Relaxed surfaces of Y4BaGa5 (Cmcm)

Miller indices refer to the conventional cell with roughly a = 4.4 Å, b = 57.6 Å, c = 4.1 Å. A slab's termination, or an adsorbate's site, needn't be the most stable one. Unless it was free, the lattice is the bulk crystal's, which may come from another functional.

A (010) slab (2 Ba, 10 Ga and 8 Y atoms, net moment 1.4 μB), relaxed in r2SCAN+rVV10:
20
Lattice="4.1042 0 0 0 4.3492 0 0 0 41.5281" pbc="T T F"
Ba 1.026 0 7.903
Ga 3.078 2.175 9.349
Ga 1.026 2.175 10.845
Y 3.078 0 11.485
Y 1.026 2.175 13.889
Ga 3.078 0 14.571
Ga 1.026 0 16.17
Y 3.078 2.175 16.881
Y 1.026 0 19.267
Ga 3.078 2.175 19.964
Ga 1.026 2.175 21.565
Y 3.078 0 22.261
Y 1.026 2.175 24.647
Ga 3.078 0 25.358
Ga 1.026 0 26.957
Y 3.078 2.175 27.639
Y 1.026 0 30.043
Ga 3.078 2.175 30.683
Ga 1.026 2.175 32.179
Ba 3.078 0 33.625

A (010) slab with BaGa beyond the crystal's formula (4 Ba, 16 Ga and 12 Y atoms, net moment 1.8 μB), relaxed in r2SCAN+rVV10:
32
Lattice="4.1042 0 0 0 4.3492 0 0 0 58.6064" pbc="T T F"
Ba 1.026 0 7.306
Ga 3.078 2.175 8.754
Ga 1.026 2.175 10.248
Y 3.078 0 10.894
Y 1.026 2.175 13.295
Ga 3.078 0 13.98
Ga 1.026 0 15.581
Y 3.078 2.175 16.287
Y 1.026 0 18.672
Ga 3.078 2.175 19.378
Ga 1.026 2.175 20.977
Y 3.078 0 21.667
Y 1.026 2.175 24.065
Ga 3.078 0 24.707
Ga 1.026 0 26.223
Ba 3.078 2.175 27.647
Ba 1.026 0 30.959
Ga 3.078 2.175 32.384
Ga 1.026 2.175 33.9
Y 3.078 0 34.541
Y 1.026 2.175 36.94
Ga 3.078 0 37.63
Ga 1.026 0 39.228
Y 3.078 2.175 39.935
Y 1.026 0 42.32
Ga 3.078 2.175 43.025
Ga 1.026 2.175 44.626
Y 3.078 0 45.312
Y 1.026 2.175 47.712
Ga 3.078 0 48.358
Ga 1.026 0 49.853
Ba 3.078 2.175 51.3

A (010) slab with Ba2Ga2 beyond the crystal's formula (4 Ba, 12 Ga and 8 Y atoms, net moment 0.6 μB), relaxed in r2SCAN+rVV10:
24
Lattice="4.1042 0 0 0 4.3492 0 0 0 47.8483" pbc="T T F"
Ba 1.026 0 7.313
Ga 3.078 2.175 8.759
Ga 1.026 2.175 10.26
Y 3.078 0 10.894
Y 1.026 2.175 13.296
Ga 3.078 0 13.987
Ga 1.026 0 15.583
Y 3.078 2.175 16.279
Y 1.026 0 18.679
Ga 3.078 2.175 19.309
Ga 1.026 2.175 20.83
Ba 3.078 0 22.258
Ba 1.026 2.175 25.59
Ga 3.078 0 27.019
Ga 1.026 0 28.54
Y 3.078 2.175 29.169
Y 1.026 0 31.569
Ga 3.078 2.175 32.265
Ga 1.026 2.175 33.862
Y 3.078 0 34.553
Y 1.026 2.175 36.955
Ga 3.078 0 37.588
Ga 1.026 0 39.089
Ba 3.078 2.175 40.535
